Relaxed structures from a DFT study of an N vacancy near the interface of SiO2 on Si3N4

They can include metastable forms and reference structures, such as a clean host or a free molecule. Learned potentials proposed many of the starting structures, and made any amorphous part.

A periodic cell (H11N80O75Si97, charge +3), relaxed in r2SCAN:
263
Lattice="11.3 0 0 0 11.3 0 0.0291 0.0511 25.4063" pbc="T T T"
O 8.525 8.763 0.015
Si 3.418 9.745 0.14
O 6.459 10.132 0.136
Si 6.963 8.593 0.214
O 9.045 5.926 0.349
N 1.897 6.498 0.323
O 10.593 10.583 0.292
N 10.85 7.899 0.451
Si 9.642 2.195 0.621
N 4.262 8.306 0.699
O 5.037 5.906 0.778
N 1.867 9.359 0.858
O 11.063 2.928 0.952
Si 5.343 10.889 0.999
Si 1.154 2.023 1.061
Si 6.15 4.766 1.056
N 8.273 3.005 1.192
Si 3.492 3.802 1.319
Si 10.076 6.637 1.366
N 6.118 0.985 1.547
O 2.601 2.478 1.684
N 9.242 0.797 1.793
N 5.096 3.499 1.757
N 6.662 7.957 1.835
Si 10.651 11.102 1.849
Si 7.711 1.49 1.937
Si 1.587 6.137 1.923
N 11.26 5.529 1.972
N 0.671 0.893 2.235
N 2.732 4.937 2.324
Si 5.029 8.334 2.255
N 7.154 5.223 2.408
Si 1.415 9.22 2.534
N 5.04 10.048 2.548
Si 5.525 2.123 2.717
Si 8.059 3.798 2.705
N 11.084 9.77 2.834
Si 7.438 6.871 2.906
N 9.182 7.081 2.898
H 10.402 9.022 2.917
N 1.564 7.561 3.041
N 7.111 2.438 3.332
Si 10.993 4.639 3.406
Si 3.926 10.92 3.374
H 3.54 7.094 3.504
N 2.433 10.184 3.608
N 0.88 3.447 3.742
N 9.487 3.87 3.671
N 4.451 7.504 3.658
N 4.382 1.22 3.779
H 9.669 1.521 3.836
Si 0.686 1.721 3.826
Si 2.391 4.259 3.842
N 10.438 1.327 4.461
Si 9.7 6.757 4.537
N 11.193 6.02 4.624
N 6.866 7.23 4.578
N 2.445 5.692 4.721
Si 1.371 6.944 4.691
N 1.93 1.169 4.932
N 3.428 3.537 5.003
Si 5.255 7.153 5.136
Si 3.486 1.892 5.192
H 7.396 2.393 5.18
Si 1.84 10.749 5.158
N 8.565 5.534 5.253
Si 9.055 3.912 5.375
N 0.289 10.409 5.698
Si 10.253 0.331 5.78
N 9.261 7.812 5.844
N 8.029 2.685 5.935
Si 3.301 5 5.965
N 4.869 5.66 6.034
Si 7.822 6.835 5.971
N 1.864 7.732 6.186
N 3.09 10.181 6.234
H 10.939 4.88 6.266
N 8.894 10.709 6.283
N 5.076 8.257 6.521
H 5.537 10.681 6.463
N 10.236 4.209 6.575
N 4.157 1.557 6.739
Si 3.359 8.546 6.773
Si 9.281 9.113 6.905
Si 4.271 11.16 7.026
N 10.726 0.897 7.296
N 2.262 5.197 7.365
N 7.008 6.56 7.424
Si 0.322 10.667 7.402
Si 7.442 2.499 7.543
Si 5.79 5.277 7.459
N 6.05 3.555 7.659
Si 1.813 6.83 7.725
N 7.691 9.178 7.757
Si 7.964 10.918 7.769
N 6.782 0.886 7.939
Si 6.339 8.143 7.884
N 10.723 9.322 7.974
Si 4.658 2.581 8.135
N 1.611 0.229 8.155
Si 10.211 3.836 8.239
N 0.547 3.206 8.263
N 3.171 7.722 8.307
Si 0.512 1.521 8.409
N 8.899 2.754 8.493
Si 1.948 4.11 8.644
N 4.199 10.862 8.735
N 3.232 3.109 8.901
N 4.882 5.561 8.856
N 0.576 6.986 8.922
N 8.871 11.217 9.201
Si 5.646 0.396 9.279
Si 0.22 8.63 9.312
N 10.176 4.934 9.536
Si 4.286 7.036 9.46
N 5.608 8.164 9.471
Si 2.575 10.995 9.46
Si 9.375 1.526 9.616
H 5.238 5.003 9.627
N 5.075 1.887 9.737
N 1.681 9.558 9.866
N 11.074 1.329 9.967
H 9.311 4.95 10.061
N 1.669 4.854 10.168
Si 0.218 5.782 10.197
N 6.47 10.661 10.299
Si 3.542 2.324 10.455
N 2.383 1.021 10.679
Si 8.043 11.209 10.71
N 10.888 8.709 10.898
Si 5.859 9.157 10.865
N 8.415 1.616 11.004
N 3.825 6.514 11.033
H 8.764 7.093 11.032
Si 0.623 0.899 11.403
Si 2.895 5.038 11.372
Si 1.163 9.227 11.482
N 3.64 3.502 11.727
N 11.134 6.286 11.821
Si 9.932 7.575 11.781
O 7.043 8.764 11.932
N 4.449 9.195 11.907
Si 3.746 7.659 12.329
N 0.941 10.703 12.27
N 8.695 10.787 12.253
N 2.014 8.022 12.395
Si 9.064 1.207 12.528
N 10.769 1.632 12.601
O 2.191 5.429 12.787
O 5.586 4.762 12.919
Si 1.116 6.63 12.945
Si 7.428 9.953 13.025
N 6.077 11.08 13.036
Si 4.516 3.562 13.282
N 9.591 8.194 13.331
Si 4.597 10.265 13.324
O 3.243 11.136 13.532
O 5.388 2.253 13.584
H 10.207 8.964 13.577
O 8.02 1.661 13.7
N 4.646 7.074 13.747
Si 1.679 10.763 13.822
Si 6.009 5.973 13.912
O 7.445 6.777 13.871
Si 6.485 1.164 13.981
Si 0.107 1.92 14.153
O 1.218 3.08 14.172
O 0.784 6.895 14.509
Si 8.4 7.944 14.543
O 0.874 0.571 14.625
O 3.598 3.776 14.632
O 1.484 9.422 14.658
N 7.543 9.446 14.666
N 4.844 9.547 14.898
O 10.25 2.224 15.209
O 6.198 5.171 15.311
Si 4.494 7.914 15.261
Si 2.246 3.289 15.433
O 6.36 0.537 15.484
Si 1.49 8.025 15.463
Si 6.273 10.2 15.67
O 3.016 7.63 15.812
O 9.118 7.759 15.964
O 2.433 1.858 16.225
O 5.614 7.395 16.329
O 1.504 4.345 16.459
Si 6.321 5.963 16.72
Si 10.234 1.984 16.811
O 10.492 5.774 16.829
O 0.778 8.243 16.877
O 8.75 1.499 17.148
O 0.091 0.955 17.242
Si 9.299 6.778 17.243
O 7.812 6.106 17.334
O 6.14 9.945 17.262
Si 1.696 0.887 17.364
Si 0.193 4.646 17.418
O 1.978 10.562 17.454
O 10.559 3.349 17.578
O 5.453 5.111 17.735
Si 1.221 9.251 18.09
O 4.683 2.765 18.358
Si 7.971 1.767 18.532
O 7.281 3.234 18.536
Si 5.824 10.755 18.646
O 6.829 0.684 18.72
O 2.259 1.565 18.725
Si 5.805 3.881 18.713
O 9.674 7.507 18.651
O 11.111 9.714 18.741
O 4.365 0.133 18.772
O 0.599 5.088 18.904
Si 3.826 1.624 19.127
O 2.108 8.365 19.147
Si 9.987 8.847 19.526
O 9.049 1.499 19.701
O 8.575 9.596 19.744
O 6.038 9.815 19.954
O 5.765 4.58 20.165
O 3.868 6.527 20.17
Si 2.533 7.432 20.423
Si 0.753 4.955 20.503
O 3.935 2.088 20.671
O 1.843 3.783 20.747
Si 7.396 9.837 20.842
O 1.346 6.42 20.926
O 10.603 8.726 21.038
Si 4.867 5.584 21.054
Si 8.972 0.984 21.23
O 10.672 4.538 21.309
Si 3.158 3.226 21.505
O 7.676 11.313 21.5
O 10.248 0.06 21.6
O 2.92 8.433 21.652
O 8.972 2.393 22.042
O 4.013 4.532 21.959
O 5.831 6.509 21.956
O 7.344 8.686 21.991
Si 10.852 9.951 22.094
O 1.136 10.256 22.31
Si 10.067 3.521 22.453
O 2.707 2.45 22.835
Si 6.889 7.362 22.813
Si 2.227 9.207 22.862
O 11.308 2.639 22.991
O 8.159 6.433 23.233
O 10.169 9.441 23.478
Si 1.427 2.912 23.662
O 9.389 4.271 23.742
O 1.459 4.595 23.772
O 1.359 8.178 23.782
O 3.743 6.485 23.945
O 3.309 9.835 23.92
Si 8.384 5.339 24.414
N 6.217 7.74 24.366
Si 2.584 5.481 24.544
H 9.609 1.717 24.672
O 1.519 1.869 24.921
O 6.961 4.758 25.011
Si 4.794 7.095 25.039
Si 10.044 9.255 25.059
O 3.391 4.216 25.184
Si 1.207 8.04 25.37

A periodic cell (H11N80O75Si97, charge +3), relaxed in r2SCAN:
263
Lattice="11.3 0 0 0 11.3 0 0.0291 0.0511 25.4063" pbc="T T T"
O 8.621 8.685 0.12
O 6.638 10.109 0.141
N 1.849 6.27 0.156
Si 7.035 8.555 0.244
Si 3.519 9.825 0.216
O 9.073 5.918 0.343
O 10.715 10.558 0.312
N 10.896 7.842 0.388
Si 9.644 2.187 0.611
N 4.141 8.249 0.716
O 5.043 5.873 0.761
O 11.082 2.916 0.88
Si 1.157 2 1.048
Si 5.479 10.855 0.958
Si 6.163 4.742 1.065
N 8.303 3.009 1.221
Si 3.532 3.77 1.279
Si 10.041 6.614 1.425
N 6.178 0.988 1.481
N 2.478 10.238 1.517
O 2.593 2.488 1.632
N 5.12 3.474 1.746
N 9.257 0.771 1.752
N 6.64 7.928 1.821
Si 7.733 1.484 1.947
Si 1.595 6.144 1.853
Si 10.681 11.117 1.876
N 11.264 5.536 1.966
N 2.74 4.936 2.235
N 0.646 0.945 2.279
Si 5.011 8.368 2.255
N 7.159 5.216 2.419
N 5.048 10.069 2.506
Si 5.494 2.049 2.679
Si 8.051 3.781 2.736
Si 1.51 9.321 2.676
N 11.126 9.755 2.805
Si 7.411 6.869 2.925
N 9.171 7.097 2.902
N 1.602 7.577 2.93
H 10.461 8.998 2.908
Si 3.58 10.849 2.93
N 7.092 2.405 3.335
Si 11.007 4.647 3.417
H 3.591 7.008 3.46
N 4.228 1.168 3.571
N 4.462 7.485 3.637
N 0.896 3.457 3.724
N 9.496 3.877 3.686
Si 2.422 4.249 3.774
H 9.654 1.627 3.931
Si 0.685 1.73 3.872
N 2.451 10.034 3.922
N 10.435 1.335 4.495
N 11.215 6.056 4.595
Si 9.709 6.774 4.555
Si 1.417 6.956 4.63
N 6.858 7.263 4.584
N 2.47 5.684 4.651
N 3.46 3.515 4.929
N 1.914 1.173 4.98
Si 3.514 1.842 5.081
Si 5.244 7.168 5.128
H 7.404 2.412 5.188
N 8.564 5.563 5.235
Si 1.856 10.759 5.31
Si 9.057 3.947 5.393
Si 10.243 0.357 5.827
N 0.265 10.448 5.769
N 8.036 2.71 5.943
Si 3.307 4.974 5.91
N 9.261 7.833 5.851
N 4.862 5.665 6.016
Si 7.818 6.853 5.969
N 1.887 7.714 6.151
H 10.957 4.889 6.296
N 8.883 10.728 6.309
N 5.056 8.252 6.528
N 3.023 10.191 6.456
H 5.523 10.635 6.512
N 10.235 4.235 6.591
N 4.185 1.549 6.675
Si 3.343 8.552 6.801
Si 9.274 9.13 6.921
Si 4.276 11.167 7.067
N 2.258 5.174 7.314
N 10.684 0.93 7.354
Si 5.778 5.286 7.448
N 6.997 6.57 7.419
Si 7.437 2.518 7.547
Si 0.283 10.699 7.468
N 6.039 3.567 7.635
Si 1.81 6.807 7.688
N 7.68 9.188 7.769
Si 7.949 10.93 7.788
Si 6.329 8.152 7.887
N 6.777 0.907 7.954
N 10.702 9.332 8.008
Si 4.652 2.577 8.095
N 1.572 0.266 8.211
N 0.529 3.234 8.282
Si 10.194 3.86 8.253
N 3.156 7.691 8.309
Si 0.488 1.558 8.45
N 8.879 2.785 8.516
Si 1.952 4.113 8.621
N 4.199 10.921 8.787
N 3.217 3.086 8.868
N 4.877 5.561 8.854
N 0.573 6.978 8.895
N 8.861 11.233 9.218
Si 5.649 0.437 9.311
Si 0.229 8.619 9.311
Si 4.28 7.033 9.464
N 5.59 8.178 9.47
Si 2.57 11.019 9.481
Si 9.357 1.548 9.633
H 5.235 4.99 9.614
N 10.167 4.955 9.552
N 5.089 1.94 9.737
N 1.693 9.558 9.868
N 11.052 1.369 10.005
N 1.689 4.871 10.146
H 9.318 4.953 10.102
Si 0.227 5.786 10.188
N 6.463 10.679 10.316
Si 3.541 2.34 10.443
N 2.378 1.042 10.705
Si 8.038 11.218 10.726
N 10.901 8.699 10.898
Si 5.849 9.171 10.867
N 8.398 1.626 11.025
N 3.833 6.52 11.042
H 8.768 7.091 11.029
Si 0.617 0.916 11.422
Si 2.899 5.046 11.369
Si 1.167 9.231 11.485
N 3.642 3.513 11.721
N 11.143 6.284 11.816
Si 9.937 7.569 11.778
O 7.037 8.769 11.93
N 4.446 9.202 11.918
Si 3.75 7.663 12.338
N 0.932 10.706 12.274
N 8.694 10.791 12.264
N 2.016 8.027 12.405
Si 9.056 1.211 12.543
N 10.758 1.635 12.625
O 2.189 5.428 12.784
O 5.588 4.761 12.927
Si 1.118 6.631 12.944
Si 7.424 9.954 13.028
N 6.073 11.081 13.051
Si 4.516 3.562 13.277
N 9.592 8.186 13.327
Si 4.591 10.268 13.338
O 3.232 11.135 13.544
O 5.384 2.252 13.588
H 10.198 8.967 13.566
O 8.018 1.661 13.723
N 4.641 7.073 13.757
Si 1.669 10.761 13.827
Si 5.999 5.974 13.922
O 7.442 6.768 13.886
Si 6.481 1.164 13.992
Si 0.103 1.919 14.169
O 1.22 3.072 14.175
O 0.784 6.888 14.512
Si 8.4 7.942 14.538
O 0.863 0.565 14.64
O 3.597 3.77 14.633
O 1.467 9.422 14.669
N 7.55 9.443 14.667
N 4.836 9.552 14.911
O 10.26 2.241 15.235
O 6.174 5.172 15.327
Si 4.489 7.921 15.265
Si 2.249 3.28 15.432
O 6.359 0.536 15.497
Si 1.485 8.021 15.464
Si 6.277 10.194 15.662
O 3.011 7.634 15.822
O 9.126 7.751 15.959
O 2.43 1.847 16.229
O 5.603 7.402 16.343
O 1.505 4.333 16.465
Si 6.31 5.971 16.727
Si 10.24 1.981 16.83
O 10.487 5.755 16.836
O 0.772 8.229 16.884
O 8.753 1.495 17.16
Si 9.294 6.766 17.233
O 0.087 0.94 17.259
O 7.808 6.102 17.33
O 6.172 9.933 17.26
Si 1.693 0.874 17.364
Si 0.197 4.637 17.423
O 1.973 10.547 17.466
O 10.573 3.335 17.616
O 5.456 5.135 17.771
Si 1.225 9.231 18.094
O 4.685 2.763 18.313
Si 7.965 1.765 18.534
O 7.279 3.233 18.537
O 9.66 7.495 18.648
Si 5.831 10.745 18.629
O 4.369 0.123 18.728
O 6.825 0.683 18.734
O 2.266 1.552 18.724
Si 5.8 3.874 18.708
O 11.124 9.685 18.778
O 0.613 5.096 18.905
Si 3.841 1.615 19.086
O 2.128 8.341 19.146
Si 9.966 8.83 19.523
O 9.037 1.5 19.712
O 8.56 9.595 19.737
O 6.021 9.81 19.948
O 5.74 4.521 20.188
O 3.893 6.498 20.206
Si 2.562 7.415 20.418
Si 0.782 4.938 20.497
O 3.985 2.08 20.63
O 1.874 3.762 20.722
Si 7.377 9.826 20.835
O 1.38 6.402 20.936
Si 4.875 5.537 21.089
O 10.541 8.7 21.057
Si 8.944 0.983 21.235
O 10.708 4.517 21.319
Si 3.171 3.172 21.483
O 7.657 11.301 21.505
O 10.219 0.054 21.613
O 2.954 8.448 21.639
O 8.956 2.395 22.048
O 4.005 4.484 22.002
O 5.852 6.454 21.988
O 7.324 8.668 21.983
Si 10.797 9.936 22.09
O 1.084 10.204 22.32
Si 10.077 3.5 22.451
O 2.696 2.314 22.76
Si 6.89 7.351 22.83
Si 2.149 9.124 22.833
O 11.298 2.583 22.981
O 8.177 6.441 23.252
O 1.189 7.902 23.443
O 10.143 9.436 23.5
Si 1.441 2.784 23.62
O 9.425 4.284 23.734
O 1.563 4.475 23.679
O 3.808 6.446 23.921
O 2.996 9.678 24.091
Si 2.749 5.302 24.416
Si 8.394 5.325 24.418
N 6.235 7.745 24.39
H 9.563 1.726 24.657
O 1.53 1.786 24.905
Si 0.86 7.373 24.864
O 6.983 4.741 25.015
O 3.534 4.086 25.106
Si 4.803 7.099 25.064
Si 10.082 9.282 25.083

A periodic cell (H11N80O75Si97, net moment 1 μB), relaxed in r2SCAN:
263
Lattice="11.3 0 0 0 11.3 0 0.0291 0.0511 25.4063" pbc="T T T"
O 8.334 9.165 0.064
Si 3.284 9.639 0.182
N 1.781 6.496 0.334
O 10.625 10.612 0.284
O 9.017 5.919 0.368
N 10.677 7.918 0.446
Si 6.786 8.825 0.368
O 4.103 11.002 0.51
Si 9.688 2.232 0.655
O 5.055 5.9 0.742
N 4.207 8.309 0.81
N 1.751 9.293 0.857
O 11.124 2.947 0.95
Si 6.174 4.767 1.043
Si 1.198 2.016 1.062
N 8.331 3.055 1.225
Si 5.604 10.724 1.181
Si 3.518 3.811 1.302
Si 10.014 6.631 1.427
N 6.305 0.908 1.548
N 5.138 3.463 1.65
O 2.631 2.494 1.651
N 9.317 0.836 1.777
N 6.619 7.918 1.866
Si 10.696 11.119 1.862
Si 7.809 1.529 1.996
N 11.217 5.512 1.998
Si 1.547 6.123 1.954
N 0.732 0.874 2.217
N 2.74 4.939 2.315
N 7.14 5.232 2.413
Si 5.01 8.332 2.376
Si 5.561 2.089 2.644
Si 1.404 9.202 2.582
N 5.136 10.006 2.707
Si 8.068 3.832 2.751
N 11.066 9.77 2.835
N 9.149 7.093 2.917
Si 7.396 6.876 2.97
H 10.362 9.051 2.959
N 1.508 7.529 3.064
N 7.12 2.469 3.33
Si 10.991 4.6 3.442
H 3.547 6.931 3.536
N 2.457 10.121 3.597
N 4.423 1.289 3.673
N 0.896 3.408 3.719
N 9.5 3.823 3.717
N 4.391 7.453 3.714
Si 4.07 10.847 3.69
Si 0.738 1.672 3.834
Si 2.403 4.224 3.837
H 9.748 1.844 4.062
N 10.48 1.26 4.438
N 11.164 5.976 4.638
Si 9.658 6.698 4.552
N 6.808 7.332 4.599
N 2.42 5.649 4.724
Si 1.343 6.899 4.722
N 1.983 1.121 4.918
N 3.432 3.506 4.999
Si 3.56 1.846 5.128
N 8.444 5.527 5.122
Si 1.878 10.685 5.142
H 7.393 2.413 5.188
Si 5.227 7.17 5.187
Si 9.02 3.981 5.436
N 0.299 10.399 5.683
Si 10.265 0.298 5.781
N 8.038 2.679 5.942
Si 7.779 6.808 5.939
N 9.255 7.753 5.863
Si 3.289 4.959 5.97
N 4.848 5.637 6.049
N 1.835 7.656 6.224
H 10.867 4.922 6.348
N 8.898 10.666 6.275
N 2.975 10.096 6.37
H 5.502 10.633 6.427
N 10.174 4.238 6.633
N 5.036 8.25 6.571
N 4.162 1.514 6.719
Si 3.321 8.481 6.845
Si 9.278 9.067 6.901
Si 4.238 11.102 6.984
N 10.712 0.844 7.317
N 2.253 5.13 7.376
N 6.99 6.527 7.415
Si 0.341 10.63 7.39
Si 7.447 2.459 7.542
Si 5.779 5.241 7.456
N 6.048 3.515 7.658
Si 1.797 6.751 7.752
N 7.677 9.14 7.752
Si 7.961 10.877 7.755
N 6.775 0.844 7.92
Si 6.311 8.113 7.868
N 10.74 9.274 7.959
Si 4.658 2.53 8.114
N 1.601 0.205 8.176
Si 10.229 3.772 8.24
N 0.562 3.143 8.291
Si 0.499 1.482 8.426
N 3.141 7.63 8.353
N 8.899 2.695 8.504
Si 1.937 4.037 8.648
N 4.195 10.826 8.722
N 3.248 3.067 8.906
N 4.897 5.506 8.881
N 0.549 6.927 8.948
Si 5.642 0.351 9.249
N 8.859 11.152 9.196
Si 0.216 8.586 9.306
Si 4.281 6.977 9.466
N 5.595 8.12 9.479
Si 2.574 10.95 9.451
Si 9.375 1.454 9.601
N 10.189 4.837 9.586
H 5.272 4.948 9.64
N 5.086 1.842 9.735
N 1.673 9.524 9.877
N 11.056 1.261 9.987
H 9.324 4.839 10.107
N 1.682 4.814 10.178
Si 0.213 5.717 10.211
N 6.45 10.624 10.305
Si 3.551 2.275 10.441
N 2.392 0.975 10.693
Si 8.033 11.159 10.685
N 10.874 8.669 10.896
Si 5.839 9.121 10.854
N 8.407 1.564 10.996
H 8.762 7.036 11.049
N 3.842 6.472 11.06
Si 0.626 0.849 11.384
Si 2.897 5.003 11.369
Si 1.145 9.196 11.474
N 3.653 3.465 11.728
N 11.13 6.232 11.847
Si 9.942 7.527 11.774
O 7.01 8.724 11.946
N 4.436 9.168 11.922
N 8.683 10.737 12.242
Si 3.734 7.629 12.331
N 0.919 10.66 12.287
N 2.003 7.992 12.407
Si 9.058 1.153 12.504
N 10.758 1.58 12.608
O 2.195 5.393 12.796
O 5.601 4.74 12.941
Si 1.116 6.595 12.943
Si 7.408 9.928 13.01
N 6.063 11.059 13.042
Si 4.522 3.536 13.26
N 9.594 8.154 13.33
Si 4.581 10.246 13.322
H 10.159 8.978 13.517
O 3.238 11.137 13.531
O 5.403 2.242 13.602
O 8.031 1.616 13.699
N 4.629 7.049 13.769
Si 1.678 10.74 13.808
Si 5.987 5.963 13.93
O 7.439 6.747 13.919
Si 6.491 1.137 13.971
Si 0.102 1.875 14.138
O 1.21 3.042 14.157
O 0.804 6.866 14.524
Si 8.396 7.944 14.534
O 0.878 0.542 14.646
O 3.6 3.747 14.624
O 1.519 9.41 14.678
N 7.544 9.439 14.66
N 4.816 9.548 14.91
O 10.262 2.211 15.212
O 6.16 5.163 15.345
Si 4.488 7.919 15.259
Si 2.241 3.275 15.401
O 6.364 0.527 15.486
Si 1.504 8.007 15.461
Si 6.26 10.186 15.641
O 3.022 7.613 15.854
O 9.109 7.782 15.974
O 2.425 1.863 16.235
O 5.614 7.414 16.342
O 1.495 4.344 16.42
Si 6.313 5.984 16.727
Si 10.234 1.999 16.807
O 10.49 5.796 16.827
O 0.77 8.248 16.871
O 8.741 1.543 17.153
Si 9.292 6.796 17.238
O 0.081 0.974 17.278
O 7.814 6.106 17.331
O 6.147 9.958 17.253
Si 1.69 0.899 17.372
Si 0.196 4.659 17.383
O 1.96 10.575 17.481
O 10.551 3.372 17.562
O 5.462 5.166 17.789
Si 1.207 9.248 18.086
O 4.686 2.828 18.397
Si 7.97 1.8 18.54
O 7.282 3.268 18.584
Si 5.824 10.785 18.614
O 4.371 0.183 18.739
O 6.829 0.716 18.71
O 2.262 1.59 18.729
O 9.652 7.514 18.663
Si 5.814 3.938 18.764
O 11.102 9.699 18.763
O 0.628 5.088 18.864
Si 3.829 1.664 19.131
O 2.109 8.364 19.134
Si 9.961 8.852 19.546
O 9.055 1.515 19.699
O 8.551 9.615 19.747
O 6.016 9.859 19.937
O 5.793 4.647 20.215
O 3.868 6.553 20.199
Si 2.51 7.435 20.419
Si 0.754 4.951 20.465
O 3.942 2.109 20.681
O 1.867 3.804 20.711
Si 7.365 9.879 20.838
O 1.318 6.422 20.89
Si 4.872 5.636 21.111
O 10.545 8.729 21.068
Si 8.964 1.012 21.234
O 10.665 4.53 21.242
O 7.647 0.063 21.48
Si 3.159 3.252 21.513
O 10.216 0.063 21.61
O 2.832 8.422 21.662
O 8.966 2.425 22.033
O 4.013 4.556 21.973
O 5.795 6.579 22.035
O 7.287 8.756 22.002
Si 10.78 9.946 22.148
Si 10.061 3.563 22.436
O 1.065 10.226 22.366
O 2.682 2.474 22.82
Si 6.825 7.483 22.907
Si 2.119 9.126 22.907
O 11.301 2.691 22.979
O 8.103 6.562 23.314
O 10.042 9.466 23.505
Si 1.419 2.95 23.676
O 9.367 4.382 23.655
O 1.453 4.635 23.734
O 1.192 8.107 23.773
O 3.698 6.556 24.001
O 3.221 9.666 23.958
Si 8.365 5.396 24.422
N 6.126 7.946 24.416
Si 2.54 5.526 24.572
H 9.632 1.811 24.683
O 1.515 1.882 24.899
O 6.961 4.76 24.975
Si 4.765 7.158 25.105
Si 9.92 9.338 25.111
O 3.35 4.253 25.172
Si 1.044 8.019 25.383
